Relaxed point defects in LaAu4Zn2 (I4/mmm)

Each is one defect in a periodic cell, named by the atoms that it adds and removes. Nearby atoms may have rearranged, and its site needn't be the most stable one. Unless it was free, the lattice is the bulk crystal's, which may come from another functional.

One interstitial H atom (Au20HLa5Zn10), relaxed in r2SCAN with the lattice free:
36
Lattice="3.5683 3.3599 7.9532 3.3834 10.5372 2.5295 -14.218 -13.7963 -5.1693" pbc="T T T"
Au -8.749 -7.853 -2.488
Zn -11.059 -7.025 -1.327
Zn -6.821 -3.255 -1.293
La -7.177 0.181 -0.132
Au -9.458 -5.151 0.031
Au -9.105 -2.338 -0.025
Au -4.755 -1.831 0.022
Au -2.572 2.12 -0.011
Au -5.031 -4.642 0.065
Au -9.515 -8.691 0.168
Zn -6.84 -2.972 1.328
Zn -3.311 -0.012 1.326
Zn -0.521 3.622 1.361
Au 1.41 8.175 2.483
Au -8.337 -1.254 2.616
Au -1.235 1.416 2.581
Au 1.104 5.342 2.592
Au -9.071 -6.164 2.717
Au -6.369 -5.065 2.736
La -3.654 -3.515 2.725
Au -5.446 -0.85 2.651
La -3.596 3.536 2.727
Zn 0.393 3.038 3.842
Zn -3.161 -0.013 3.98
Zn -6.91 -2.93 4.082
Au -4.715 1.736 5.202
Au 2.022 9.101 5.16
Au -1.782 2.178 5.274
H -2.814 3.724 5.307
Au 1.906 4.765 5.253
Au -4.885 -1.674 5.371
Zn 3.001 6.904 6.521
Zn 0.296 3.203 6.602
La 3.604 10.363 7.814
La 3.491 3.485 7.926
Au 1.214 8.333 7.907
